Relaxed structures: R-3c PrAlO3(11-20) on I-42d CuInS2(110)

2 cells of PrAlO3(11-20) on 2 of CuInS2(110), with [2-201] along [1-10]; the film is strained by +4.8% and +3.2% in the plane and −1.8% along its normal. The learned potential PET-MAD placed the film on the substrate, for up to three pairs of terminations. DFT then relaxed up to 6 Å on each side of the interface, with the rest of the substrate held and the rest of the film rigid, and the same atoms of each slab alone.

The interface (28 Al, 24 Cu, 24 In, 84 O, 28 Pr and 48 S atoms), relaxed in r2SCAN+rVV10:
236
Lattice="4.4591 6.3681 0 -9.0945 6.3681 0 0 0 53.76" pbc="T T F"
S 1.046 3.769 6.593
S -1.272 10.137 6.593
S -1.075 0.843 6.717
S -3.393 7.211 6.717
In -5.427 5.997 7.326
In 1.35 5.997 7.326
Cu -0.854 2.984 7.394
Cu -3.172 9.352 7.394
Cu -4.719 3.312 8.575
Cu 2.058 3.312 8.575
S -2.435 3.916 8.662
In -9.027 6.399 8.743
In -2.251 6.399 8.743
S -4.753 10.284 8.662
S -6.765 7.344 8.883
S 0.012 7.344 8.883
S -5.639 4.064 10.568
S 1.138 4.064 10.568
In -1.183 3.179 10.677
Cu -5.688 6.367 10.677
Cu 1.089 6.367 10.677
In -3.501 9.547 10.677
S -3.504 7.072 10.802
S 3.273 7.072 10.802
S -6.908 7.072 12.514
S -0.131 7.072 12.514
Cu 0 0 12.627
In -4.547 3.184 12.627
In 2.229 3.184 12.627
Cu -2.318 6.368 12.627
S -2.231 4.072 12.74
S -4.549 10.441 12.74
S -1.072 0.888 14.458
S -3.39 7.256 14.458
Cu -1.159 3.184 14.57
In -5.706 6.368 14.57
In 1.071 6.368 14.57
Cu -3.477 9.552 14.57
S 1.028 3.888 14.683
S -1.29 10.256 14.683
S -2.36 3.888 16.401
S -4.678 10.256 16.401
In 0 0 16.514
Cu -4.547 3.184 16.514
Cu 2.23 3.184 16.514
In -2.318 6.368 16.514
S -6.778 7.256 16.627
S -0.001 7.257 16.627
S -5.619 4.072 18.345
S 1.157 4.073 18.345
In -1.159 3.184 18.457
Cu -5.706 6.368 18.457
Cu 1.071 6.368 18.457
In -3.477 9.552 18.457
S -3.519 7.072 18.57
S 3.257 7.072 18.57
S -6.908 7.072 20.288
S -0.131 7.072 20.288
Cu 0 0 20.401
In -4.547 3.184 20.401
In 2.23 3.184 20.401
Cu -2.318 6.368 20.401
S -2.231 4.072 20.514
S -4.549 10.441 20.514
S -1.072 0.888 22.232
S -3.39 7.256 22.232
Cu -1.159 3.184 22.344
In -5.706 6.368 22.344
In 1.071 6.368 22.344
Cu -3.477 9.552 22.344
S 1.028 3.888 22.457
S -1.29 10.256 22.457
S -2.366 3.872 24.163
S -4.695 10.225 24.165
Cu 2.213 3.195 24.297
In -2.307 6.348 24.289
Cu -0.073 9.539 24.266
In -4.606 12.701 24.258
S -6.775 7.283 24.399
S -0.002 7.269 24.407
S -5.657 4.145 26.008
S 1.094 4.169 26.049
In -1.131 3.123 26.184
In -3.421 9.482 26.166
Cu -5.74 6.417 26.267
Cu 1.023 6.449 26.299
S 3.272 7.031 26.329
S -3.485 7.023 26.397
Cu -8.629 6.219 27.611
Cu -1.96 6.26 27.899
S -4.583 10.418 28.145
In -4.863 3.436 28.227
In 1.993 3.383 28.193
S -2.313 4.001 28.174
S -6.725 7.225 28.183
S 0.054 7.283 28.213
O 0.066 2.594 29.344
O 2.106 5.43 29.334
O -4.777 5.281 29.413
O -2.139 9.107 29.37
Pr -2.12 1.533 30.143
O -2.332 6.402 30.242
Pr -6.996 4.931 30.333
Pr -0.073 4.872 30.292
Pr -4.43 7.839 30.257
O -6.616 9.417 30.343
Al 1.128 1.692 30.516
Al 3.271 4.782 30.549
Al -1.213 8.015 30.506
O -0.013 0.036 30.613
Al -3.454 4.803 30.556
O -4.237 3.005 30.657
O -2.01 4.079 31.536
O -6.59 7.14 31.5
O -4.497 10.19 31.517
O -0.067 6.931 31.586
O 0.29 2.451 31.944
O 2.227 5.305 31.922
O -4.275 5.647 31.942
O -2.307 8.512 31.886
O -2.181 1.56 32.671
O -6.728 4.745 32.771
Al -1.119 3.18 32.994
Al -5.669 6.348 33.014
Pr -2.17 6.316 33.005
Al 1.122 6.374 33.004
Pr -6.707 9.468 33.008
Al -3.411 9.56 33.002
Pr -0.085 0.096 33.108
Pr -4.586 3.228 33.087
O -4.643 8.028 33.228
O -0.088 4.833 33.287
O -2.477 3.867 34.236
O -7.017 7.08 34.233
O 0.043 7.381 34.289
O -4.527 10.551 34.279
O -0.23 2.285 34.449
O 2.307 5.833 34.407
O -2.249 8.978 34.399
O -4.762 5.494 34.459
O 2.241 3.205 35.417
O -2.306 6.389 35.417
Pr -2.265 1.617 35.622
Pr -6.812 4.801 35.622
Al 1.125 1.614 35.657
Al -3.423 4.798 35.657
Pr -0.036 4.803 35.694
Al 3.354 4.798 35.657
Pr -4.583 7.987 35.694
Al -1.193 7.982 35.657
O 0.01 0.022 35.896
O -4.537 3.206 35.896
O -2.163 4.147 36.926
O 2.096 5.449 36.928
O -6.71 7.331 36.926
O -2.451 8.633 36.928
O 0.112 2.557 37.007
O -4.435 5.741 37.007
O -0.177 7.04 37.005
O -4.725 10.224 37.005
O -2.262 1.613 38.035
O -6.809 4.797 38.035
Pr 2.238 3.209 38.241
Pr -2.309 6.393 38.241
Pr 0.008 0.026 38.312
Pr -4.539 3.211 38.312
Al -1.149 3.206 38.276
Al -5.696 6.39 38.276
Al 1.081 6.39 38.276
Al -3.467 9.574 38.276
O -0.034 4.798 38.515
O -4.581 7.982 38.515
O -2.407 3.857 39.546
O 2.341 5.739 39.545
O -6.954 7.041 39.546
O -2.207 8.923 39.545
O -0.133 2.264 39.623
O -4.681 5.448 39.623
O 0.068 7.333 39.626
O -4.479 10.517 39.626
O 2.241 3.205 40.654
O -2.306 6.389 40.654
Pr -2.265 1.617 40.86
Al 1.125 1.614 40.895
Pr -6.812 4.801 40.86
Al -3.423 4.798 40.895
Pr -0.036 4.803 40.931
Al 3.354 4.798 40.895
Pr -4.583 7.987 40.931
Al -1.193 7.982 40.895
O 0.01 0.022 41.134
O -4.537 3.206 41.134
O 0.037 2.586 42.147
O 2.031 5.534 42.092
O -4.51 5.77 42.147
O -2.516 8.718 42.092
O -2.222 4.167 42.265
O -0.235 7.093 42.318
O -6.769 7.351 42.265
O -4.782 10.277 42.318
O -2.36 1.678 43.377
O -6.907 4.862 43.377
Al -1.127 3.215 43.541
Pr 2.228 3.208 43.532
Al -5.675 6.399 43.541
Pr -2.32 6.392 43.532
Al 1.079 6.372 43.54
Al -3.468 9.556 43.54
Pr -4.432 3.15 43.556
Pr -8.979 6.334 43.556
O 0.02 4.765 43.736
O -4.528 7.949 43.736
O 2.43 5.654 44.618
O -2.117 8.838 44.618
O -0.033 2.198 44.652
O -4.58 5.382 44.652
O -2.251 3.922 45.047
O -6.799 7.106 45.047
O 0.059 7.166 45.097
O -4.488 10.35 45.097
O 2.208 3.219 46.045
O -2.339 6.403 46.045
Al 0.957 1.682 46.077
Al -3.59 4.866 46.077
Al 3.252 4.935 46.068
Al -1.295 8.119 46.068
Pr -2.141 1.541 46.23
Pr -6.689 4.725 46.23
O -4.446 3.152 46.277
Pr 0.092 4.723 46.261
O -8.993 6.336 46.277
Pr -4.455 7.907 46.261
O 1.997 5.742 47.147
O -2.55 8.925 47.147
O -0.23 2.584 47.168
O -4.778 5.768 47.168

The strained slab of R-3c PrAlO3(11-20) alone (28 Al, 84 O and 28 Pr atoms), relaxed in r2SCAN+rVV10:
140
Lattice="4.4591 6.3681 0 -9.0945 6.3681 0 0 0 32" pbc="T T F"
O 2.009 5.759 7.142
O -2.538 8.943 7.142
O -0.22 2.551 7.161
O -4.767 5.736 7.161
Pr -2.116 1.521 8.04
Pr -6.664 4.705 8.04
O -2.186 6.315 8.017
O -6.733 9.499 8.017
Pr 0.108 4.707 8.12
Pr -4.44 7.891 8.119
Al 1.031 1.764 8.234
Al -3.516 4.948 8.234
Al 3.176 4.852 8.225
Al -1.371 8.036 8.225
O -0.051 0.061 8.303
O -4.598 3.246 8.303
O -2.164 3.983 9.207
O -6.711 7.167 9.207
O -0.015 7.103 9.252
O -4.563 10.287 9.252
O 0.251 2.528 9.686
O 2.163 5.316 9.653
O -4.296 5.712 9.686
O -2.384 8.501 9.653
O -2.153 1.543 10.491
O -6.7 4.727 10.491
Al -1.15 3.181 10.748
Pr -2.162 6.301 10.722
Al -5.697 6.365 10.748
Al 1.113 6.402 10.746
Pr -6.708 9.485 10.721
Al -3.434 9.586 10.746
Pr -0.021 0.037 10.772
Pr -4.568 3.221 10.772
O -0.154 4.882 10.941
O -4.701 8.066 10.941
O -2.484 3.878 11.952
O -7.032 7.063 11.952
O 0.036 7.384 12.005
O -4.512 10.568 12.005
O 2.284 5.796 12.135
O -2.263 8.98 12.135
O -0.215 2.334 12.191
O -4.762 5.518 12.191
O -2.298 6.385 13.142
O -6.845 9.569 13.142
Pr -2.256 1.613 13.348
Pr -6.804 4.797 13.348
Al -3.414 4.794 13.382
Pr -0.027 4.799 13.419
Al -7.961 7.979 13.382
Pr -4.574 7.983 13.419
Al -1.184 7.979 13.383
Al -5.731 11.163 13.383
O -4.528 3.202 13.621
O -9.076 6.386 13.621
O 0.121 2.553 14.732
O -2.154 4.143 14.651
O 2.105 5.445 14.653
O -4.426 5.737 14.732
O -0.169 7.036 14.73
O -6.701 7.327 14.651
O -2.442 8.629 14.653
O -4.716 10.22 14.73
O -2.253 1.609 15.761
O -6.801 4.793 15.761
Pr -4.53 3.207 16.037
Al -1.14 3.203 16.001
Pr -9.077 6.391 16.037
Al -5.687 6.386 16.001
Pr -2.3 6.389 15.966
Al 1.089 6.386 16.001
Pr -6.848 9.573 15.966
Al -3.458 9.57 16.001
O -0.025 4.794 16.24
O -4.573 7.978 16.24
O -0.125 2.26 17.349
O -2.398 3.853 17.271
O -4.672 5.444 17.349
O 2.349 5.735 17.27
O -6.945 7.037 17.271
O -2.198 8.919 17.27
O 0.077 7.329 17.351
O -4.47 10.513 17.351
O -2.298 6.385 18.379
O -6.845 9.569 18.379
Pr -2.256 1.613 18.585
Pr -6.804 4.797 18.585
Al -3.414 4.794 18.62
Al -7.961 7.979 18.62
Al -1.184 7.979 18.62
Al -5.731 11.163 18.62
Pr -0.027 4.799 18.656
Pr -4.574 7.983 18.656
O -4.528 3.202 18.859
O -9.076 6.386 18.859
O 2.04 5.53 19.817
O -2.507 8.714 19.817
O 0.046 2.582 19.872
O -4.501 5.766 19.872
O -2.213 4.163 19.99
O -0.226 7.09 20.043
O -6.76 7.347 19.99
O -4.773 10.274 20.043
O -2.351 1.674 21.102
O -6.899 4.858 21.102
Pr -4.423 3.146 21.281
Al -1.119 3.211 21.267
Pr 2.237 3.205 21.257
Pr -8.97 6.33 21.281
Al -5.666 6.395 21.267
Pr -2.311 6.389 21.257
Al 1.088 6.368 21.265
Al -3.46 9.552 21.265
O 0.028 4.761 21.461
O -4.519 7.945 21.461
O 2.439 5.65 22.343
O -2.108 8.834 22.343
O -0.024 2.195 22.377
O -4.572 5.379 22.377
O -2.243 3.918 22.772
O -6.79 7.102 22.772
O 0.068 7.162 22.822
O -4.48 10.346 22.822
Al 0.966 1.678 23.802
O 2.217 3.216 23.77
Al -3.581 4.862 23.802
Al 3.261 4.932 23.793
O -2.331 6.4 23.77
Al -1.286 8.116 23.793
Pr -2.133 1.537 23.955
O -4.437 3.149 24.002
Pr -6.68 4.721 23.955
Pr 0.101 4.719 23.986
O -8.984 6.333 24.002
Pr -4.446 7.903 23.986
O -0.222 2.58 24.893
O 2.006 5.738 24.872
O -4.769 5.764 24.893
O -2.541 8.922 24.872

The interface (28 Al, 24 Cu, 24 In, 84 O, 28 Pr and 48 S atoms), relaxed in r2SCAN+rVV10:
236
Lattice="4.4591 6.3681 0 -9.0945 6.3681 0 0 0 56" pbc="T T F"
S 1.046 3.769 7.386
S -1.272 10.137 7.386
S -1.075 0.843 7.509
S -3.393 7.211 7.509
In -5.427 5.997 8.118
In 1.35 5.997 8.118
Cu -0.854 2.984 8.186
Cu -3.172 9.352 8.186
Cu -4.719 3.312 9.367
Cu 2.058 3.312 9.367
S -2.435 3.916 9.455
In -9.027 6.399 9.535
In -2.251 6.399 9.535
S -4.753 10.284 9.455
S -6.765 7.344 9.675
S 0.012 7.344 9.675
S -5.639 4.064 11.36
S 1.138 4.064 11.36
In -1.183 3.179 11.469
Cu -5.688 6.367 11.469
Cu 1.089 6.367 11.469
In -3.501 9.547 11.469
S -3.504 7.072 11.594
S 3.273 7.072 11.594
S -6.908 7.072 13.306
S -0.131 7.072 13.306
Cu 0 0 13.419
In -4.547 3.184 13.419
In 2.229 3.184 13.419
Cu -2.318 6.368 13.419
S -2.231 4.072 13.532
S -4.549 10.441 13.532
S -1.072 0.888 15.25
S -3.39 7.256 15.25
Cu -1.159 3.184 15.363
In -5.706 6.368 15.363
In 1.071 6.368 15.363
Cu -3.477 9.552 15.363
S 1.028 3.888 15.475
S -1.29 10.256 15.475
S -2.36 3.888 17.193
S -4.678 10.256 17.193
In 0 0 17.306
Cu -4.547 3.184 17.306
Cu 2.23 3.184 17.306
In -2.318 6.368 17.306
S -6.778 7.256 17.419
S -0.001 7.257 17.419
S -5.619 4.072 19.137
S 1.157 4.073 19.137
In -1.159 3.184 19.249
Cu -5.706 6.368 19.249
Cu 1.071 6.368 19.249
In -3.477 9.552 19.249
S -3.519 7.072 19.362
S 3.257 7.072 19.362
S -6.908 7.072 21.08
S -0.131 7.072 21.08
Cu 0 0 21.193
In -4.547 3.184 21.193
In 2.23 3.184 21.193
Cu -2.318 6.368 21.193
S -2.231 4.072 21.306
S -4.549 10.441 21.306
S -1.072 0.888 23.024
S -3.39 7.256 23.024
Cu -1.159 3.184 23.137
In -5.706 6.368 23.137
In 1.071 6.368 23.137
Cu -3.477 9.552 23.137
S 1.028 3.888 23.249
S -1.29 10.256 23.249
S -4.761 10.293 24.897
S -2.307 3.874 24.974
Cu 0.006 9.456 24.993
In -0.009 0.032 25.099
In -2.319 6.35 25.079
Cu 2.123 3.281 25.221
S 0.017 7.188 25.233
S -6.803 7.33 25.164
S -5.588 4.165 26.675
In -3.4 9.636 26.831
Cu -5.742 6.449 27.003
In -1.134 3.149 27.054
S 3.214 7.062 27.137
S -3.539 7.154 27.132
S 1.203 4.028 27.212
Cu 1.024 6.365 27.18
Cu -1.947 6.286 28.491
In -4.758 3.337 28.803
In -6.357 9.024 28.801
S -6.975 6.703 28.916
S -4.433 10.556 28.876
S -2.385 4.112 28.957
S -0.039 7.294 28.968
Cu -0.179 0.16 29.125
O 3.149 7.256 30.637
O -1.307 10.351 30.582
O -5.707 8.753 30.898
O -0.957 5.446 31.092
Pr -5.762 6.396 31.621
Pr -1.204 3.218 31.653
Pr 1.042 6.451 31.68
Pr -3.549 9.63 31.7
O 0.905 1.83 31.84
O -3.619 4.987 31.835
Al -0.198 0.209 31.872
Al -4.742 3.351 31.933
Al 2.21 3.18 32.029
O 3.17 4.852 31.984
Al -2.253 6.312 31.973
O -1.378 8.042 32.009
O -3.313 2.449 32.714
O -7.851 5.628 32.66
O -3.826 7.402 32.789
O 0.788 4.168 32.91
O -1.087 0.83 33.335
O -5.668 4.047 33.298
O -6.122 8.905 33.482
O -1.629 5.769 33.551
O 0.894 6.532 34.241
O -3.65 9.716 34.214
Pr 0.909 1.749 34.446
Pr -3.642 4.918 34.446
Al -0.2 4.935 34.426
Pr 3.188 4.889 34.449
Al 2.058 8.041 34.413
Al -4.744 8.109 34.411
Al -2.494 11.231 34.41
Pr -1.344 8.053 34.458
O -1.267 3.259 34.562
O -5.809 6.438 34.564
O 1.153 4.147 35.624
O -3.395 7.329 35.6
O 0.729 8.86 35.579
O -3.819 12.039 35.57
O -1.063 5.715 35.947
O 2.972 7.221 35.874
O -5.616 8.903 35.926
O -1.577 10.4 35.864
O 0.981 1.712 36.825
O -3.566 4.896 36.825
Pr 0.934 6.492 37.031
Pr -3.613 9.677 37.031
Al -0.135 0.122 37.066
Al -4.683 3.306 37.066
Pr -1.296 3.31 37.102
Al 2.095 3.306 37.066
Pr -5.843 6.494 37.102
Al -2.453 6.49 37.066
O 3.209 4.897 37.305
O -1.338 8.081 37.305
O -3.423 2.655 38.334
O 0.836 3.956 38.336
O -7.97 5.838 38.334
O -3.711 7.14 38.336
O -1.148 1.064 38.415
O -5.695 4.248 38.415
O -1.437 5.547 38.413
O -5.985 8.731 38.413
O 0.937 6.488 39.444
O -3.61 9.672 39.444
Pr 0.978 1.716 39.65
Pr -3.569 4.901 39.65
Al -2.409 1.714 39.685
Al -6.956 4.898 39.685
Al -0.179 4.898 39.684
Pr 3.208 4.902 39.721
Al -4.727 8.082 39.684
Pr -1.34 8.086 39.721
O -1.294 3.305 39.924
O -5.841 6.489 39.924
O 1.081 4.247 40.953
O -1.192 5.84 41.034
O 3.066 7.139 41.032
O -3.467 7.431 40.953
O 0.792 8.732 40.955
O -5.739 9.024 41.034
O -1.481 10.323 41.032
O -3.755 11.916 40.955
O 0.981 1.712 42.063
O -3.566 4.896 42.063
Al -0.135 0.122 42.303
Al -4.683 3.306 42.303
Pr -1.296 3.31 42.34
Al 2.095 3.306 42.304
Pr -5.843 6.494 42.34
Al -2.453 6.49 42.304
Pr 0.934 6.492 42.268
Pr -3.613 9.677 42.268
O 3.209 4.897 42.542
O -1.338 8.081 42.542
O -3.345 2.553 43.483
O 0.757 4.054 43.483
O -7.893 5.737 43.483
O -3.79 7.238 43.483
O -1.1 0.96 43.749
O -5.647 4.144 43.749
O -1.484 5.649 43.748
O -6.031 8.833 43.748
O 0.941 6.486 44.829
O -3.606 9.669 44.829
Al -2.408 1.731 44.944
Al -6.956 4.915 44.944
Al -0.176 4.878 44.944
Al -4.723 8.062 44.944
Pr 0.98 1.716 44.958
Pr -3.567 4.901 44.958
Pr 3.209 4.904 44.954
Pr -1.338 8.088 44.954
O -1.294 3.305 45.108
O -5.841 6.489 45.108
O 1.135 4.064 45.995
O -3.412 7.248 45.995
O 0.739 8.906 45.996
O -3.808 12.09 45.996
O -1.177 5.676 46.549
O 3.057 7.301 46.546
O -5.724 8.86 46.549
O -1.491 10.485 46.546
O 0.984 1.709 47.508
Al 1.924 3.463 47.501
O -3.563 4.893 47.508
Al -2.623 6.647 47.501
Al -0.044 9.515 47.502
Al -4.592 12.699 47.502
Pr -1.29 3.308 47.636
O 3.211 4.896 47.647
Pr -5.837 6.492 47.636
O -1.337 8.08 47.647
Pr 0.937 6.494 47.666
Pr -3.61 9.678 47.666
O -3.256 2.327 48.557
O 0.672 4.281 48.552
O -7.803 5.511 48.557
O -3.875 7.465 48.552

The strained slab of R-3c PrAlO3(11-20) alone (28 Al, 84 O and 28 Pr atoms), relaxed in r2SCAN+rVV10:
140
Lattice="4.4591 6.3681 0 -9.0945 6.3681 0 0 0 32" pbc="T T F"
O -1.554 1.103 7.165
O -6.101 4.287 7.165
O -1.024 5.52 7.163
O -5.571 8.704 7.163
O 0.99 1.711 8.072
Pr -1.293 3.311 8.074
O -3.557 4.895 8.072
Pr -5.84 6.496 8.074
Pr 0.94 6.494 8.089
Pr -3.607 9.678 8.089
Al -0.308 0.293 8.202
Al -4.855 3.477 8.202
O 3.216 4.903 8.225
Al -2.27 6.326 8.202
O -1.332 8.087 8.225
Al -6.817 9.51 8.202
O -3.38 2.481 9.145
O 0.803 4.13 9.139
O -7.927 5.666 9.145
O -3.745 7.314 9.139
O -1.058 0.875 9.729
O -5.605 4.059 9.729
O -1.516 5.745 9.729
O -6.063 8.929 9.729
O 0.944 6.49 10.557
O -3.603 9.674 10.557
Al -2.404 1.694 10.748
Pr 0.984 1.721 10.743
Al -6.951 4.878 10.748
Pr -3.564 4.905 10.743
Al -0.173 4.925 10.749
Pr 3.215 4.904 10.736
Al -4.72 8.109 10.749
Pr -1.332 8.088 10.736
O -1.287 3.309 10.864
O -5.834 6.493 10.864
O 1.158 4.141 11.918
O -3.389 7.325 11.918
O 0.725 8.842 11.92
O -3.822 12.026 11.92
O -1.078 5.735 12.218
O 2.962 7.25 12.218
O -5.625 8.919 12.218
O -1.585 10.434 12.218
O 0.987 1.715 13.141
O -3.56 4.899 13.141
Pr 0.94 6.496 13.346
Pr -3.607 9.68 13.346
Al -0.129 0.125 13.381
Al -4.676 3.309 13.381
Pr -1.289 3.313 13.417
Al 2.101 3.309 13.381
Pr -5.836 6.497 13.417
Al -2.446 6.493 13.381
O 3.216 4.9 13.62
O -1.332 8.084 13.62
O -3.416 2.658 14.65
O -7.963 5.842 14.65
O -1.141 1.067 14.73
O 0.843 3.959 14.651
O -5.688 4.251 14.73
O -1.431 5.551 14.729
O -3.705 7.144 14.651
O -5.978 8.735 14.729
O 0.943 6.491 15.759
O -3.604 9.675 15.759
Al -2.402 1.717 16
Pr 0.984 1.72 15.965
Al -6.95 4.901 16
Pr -3.563 4.904 15.965
Al -0.173 4.901 16
Pr 3.214 4.905 16.036
Al -4.72 8.085 16
Pr -1.333 8.089 16.036
O -1.288 3.308 16.239
O -5.835 6.492 16.239
O 1.087 4.25 17.268
O -1.185 5.843 17.349
O 3.072 7.143 17.347
O -3.46 7.434 17.268
O 0.799 8.736 17.27
O -5.732 9.027 17.349
O -1.475 10.327 17.347
O -3.749 11.92 17.27
O 0.987 1.715 18.378
O -3.56 4.899 18.378
Al -0.129 0.125 18.618
Al -4.676 3.309 18.618
Al 2.101 3.309 18.619
Al -2.446 6.493 18.619
Pr 0.94 6.496 18.584
Pr -3.607 9.68 18.584
Pr -1.289 3.313 18.655
Pr -5.836 6.497 18.655
O 3.216 4.9 18.858
O -1.332 8.084 18.858
O -3.339 2.556 19.798
O 0.764 4.057 19.798
O -7.886 5.74 19.798
O -3.783 7.241 19.798
O -1.093 0.963 20.064
O -5.641 4.147 20.064
O -1.477 5.652 20.063
O -6.025 8.836 20.063
O 0.947 6.489 21.145
O -3.6 9.673 21.145
Al -2.402 1.734 21.259
Pr 0.987 1.72 21.273
Al -6.949 4.918 21.259
Pr -3.561 4.904 21.273
Al -0.17 4.881 21.259
Pr 3.215 4.907 21.27
Al -4.717 8.065 21.259
Pr -1.332 8.091 21.27
O -1.287 3.308 21.424
O -5.834 6.492 21.424
O 1.141 4.067 22.31
O -3.406 7.251 22.31
O 0.746 8.909 22.312
O -3.802 12.093 22.312
O -1.17 5.679 22.864
O 3.063 7.304 22.861
O -5.718 8.863 22.864
O -1.484 10.488 22.861
O 0.991 1.712 23.823
Al -4.497 3.15 23.817
Al 1.93 3.466 23.816
O -3.557 4.896 23.823
Al -9.044 6.334 23.817
Al -2.617 6.65 23.816
Pr -1.283 3.311 23.951
O 3.217 4.9 23.963
Pr -5.83 6.495 23.951
Pr 0.944 6.497 23.982
O -1.33 8.084 23.963
Pr -3.604 9.681 23.982
O -3.25 2.33 24.872
O 0.679 4.284 24.868
O -7.797 5.514 24.872
O -3.869 7.468 24.868
